Orthorhombic ScRu2RhB2 from first principles

ScRu2RhB2 was modelled from YRu2RhB2 (Cmmm; itself a constructed crystal) by replacing Y by Sc.

Method
We optimised the atoms and lattice with plane-wave r2SCAN in our DFT code, keeping the symmetry. For comparison we relaxed it with PBEsol (our DFT code).

Computing times, on virtual CPUs of a shared AMD EPYC server
Method | k-points | One run
r2SCAN (our DFT code) | 8×8×12 | 64 s on 1 CPU
PBEsol (our DFT code) | 8×8×12 | 43 s on 1 CPU
MVS (VASP) | 8×8×12 | not given
revTPSS (VASP) | 8×8×12 | not given
HSE06 (our DFT code) | 7×7×10 | 42 s on 4 CPUs
One run is the wall time to compute the 6-atom cell from scratch, at fixed geometry with those k-points, plus any analysis of its bands, orbitals and charges, which differs between methods.

A machine-learned potential finds that this structure, once disturbed, distorts and gains at least 6 meV per atom. The plasma energy is the unscreened one, from the bands' slopes on the Fermi surface, which was sampled on a fine grid of its own, and not on the k-mesh. It is not the plasmon's energy, which is shifted by transitions between bands. Among metals that have been measured, Drude fits to optical data mostly come within 10% of such values for simple and noble metals. They are up to about 40% lower for transition metals and their compounds, and lower still for strongly correlated ones. The mean over directions is a root mean square. The product ρλ of resistivity and mean free path follows from the Fermi surface alone, which was sampled on a fine grid of its own, and not on the k-mesh. It assumes one mean free path λ for all electrons, and gives neither ρ nor λ by itself. The smaller it is, the less resistivity a thin film's or wire's surfaces add. As a guide to real films it is rough: among metals that have been measured, fits to resistivity against thickness match it for some, and are larger for most, at times tenfold. The mean over directions is a harmonic one.

Properties
Property | r2SCAN | PBEsol
Formation energy (eV/atom) | −0.583 | −0.545
Volume per atom (Å³) | 12.55 | 12.37
Drude plasma energy (mean over directions), in eV | 4.34 | 4.25
Resistivity times mean free path, ρλ (mean over directions), in 10⁻¹⁶ Ω m² | 12.0 | 11.7

It has no band gap in r2SCAN. It has none in HSE06 either.

Stability
At 0 K, PBEsol finds it unstable, with imaginary vibration at the zone centre (down to 41i cm⁻¹).

Structure
The crystal is orthorhombic (Cmmm). Its primitive cell in extended XYZ format, in Å:
6
Lattice="2.749 -4.6237 0 2.749 4.6237 0 0 0 2.961" pbc="T T T"
B 2.749 -1.605 0
B 2.749 1.605 0
Sc 0 0 0
Ru 1.375 2.312 1.481
Ru 1.375 -2.312 1.481
Rh 2.749 0 1.481